Relaxed structures: R-3m RbPrSe2(0001) on P63mc PbI2(0001) [4H polytype]

2 cells of RbPrSe2(0001) on 2 of PbI2(0001), with [11-20] along [11-20]; the film is strained by +4.4% and +4.4% in the plane and −3.7% along its normal. The learned potential PET-MAD placed the film on the substrate, for up to three pairs of terminations. DFT then relaxed up to 6 Å on each side of the interface, with the rest of the substrate held and the rest of the film rigid, and the same atoms of each slab alone.

The interface (16 I, 8 Pb, 6 Pr, 6 Rb and 12 Se atoms), relaxed in r2SCAN+rVV10:
48
Lattice="4.5697 0 0 0 7.915 0 0 0 64" pbc="T T F"
I 4.567 2.634 7.031
I 2.283 6.591 7.031
Pb 2.284 1.314 8.916
Pb 4.569 5.271 8.916
I 2.281 3.953 10.793
I 4.566 7.91 10.793
I 2.285 1.319 14.122
I 0 5.277 14.122
Pb 0 2.638 16.004
Pb 2.285 6.596 16.004
I 0 0 17.885
I 2.285 3.957 17.885
I 0 2.638 21.183
I 2.285 6.596 21.183
Pb 2.285 1.319 23.065
Pb 0 5.277 23.065
I 0 0 24.946
I 2.285 3.957 24.946
I 4.542 5.339 28.218
I 2.26 1.418 28.253
Pb 4.543 2.74 30.146
Pb 2.255 6.669 30.054
I 4.539 0.048 31.977
I 2.259 4.084 32.009
Rb 2.242 1.434 34.715
Se 4.526 2.775 36.647
Se 2.24 6.771 36.698
Pr 4.525 0.128 38.231
Pr 2.24 4.151 38.153
Se 2.24 1.503 39.738
Se 4.525 5.409 39.731
Rb 4.524 2.798 42.008
Rb 2.239 6.755 42.008
Se 4.523 0.162 44.29
Se 2.238 4.12 44.29
Pr 2.24 1.479 45.821
Pr 4.525 5.436 45.821
Se 4.526 2.798 47.356
Se 2.241 6.756 47.356
Rb 4.524 0.16 49.637
Rb 2.239 4.117 49.637
Se 2.238 1.481 51.919
Se 4.523 5.439 51.919
Pr 4.526 2.828 53.436
Pr 2.239 6.72 53.504
Se 4.524 0.175 55.042
Se 2.243 4.105 54.987
Rb 2.241 1.517 56.984

The strained slab of R-3m RbPrSe2(0001) alone (6 Pr, 6 Rb and 12 Se atoms), relaxed in r2SCAN+rVV10:
24
Lattice="4.5697 0 0 0 7.915 0 0 0 35.84" pbc="T T F"
Rb 2.234 1.451 6.798
Se 4.519 2.785 8.712
Se 2.234 6.795 8.779
Pr 2.232 4.17 10.236
Pr 4.52 0.145 10.321
Se 2.233 1.526 11.818
Se 4.518 5.421 11.807
Rb 4.519 2.816 14.099
Rb 2.234 6.774 14.099
Se 4.518 0.18 16.381
Se 2.233 4.138 16.381
Pr 2.236 1.497 17.913
Pr 4.52 5.455 17.913
Se 4.521 2.817 19.448
Se 2.236 6.774 19.448
Rb 4.519 0.178 21.729
Rb 2.234 4.135 21.729
Se 2.233 1.5 24.011
Se 4.518 5.457 24.011
Pr 4.521 2.847 25.528
Pr 2.234 6.738 25.595
Se 4.519 0.194 27.133
Se 2.238 4.123 27.078
Rb 2.236 1.535 29.075
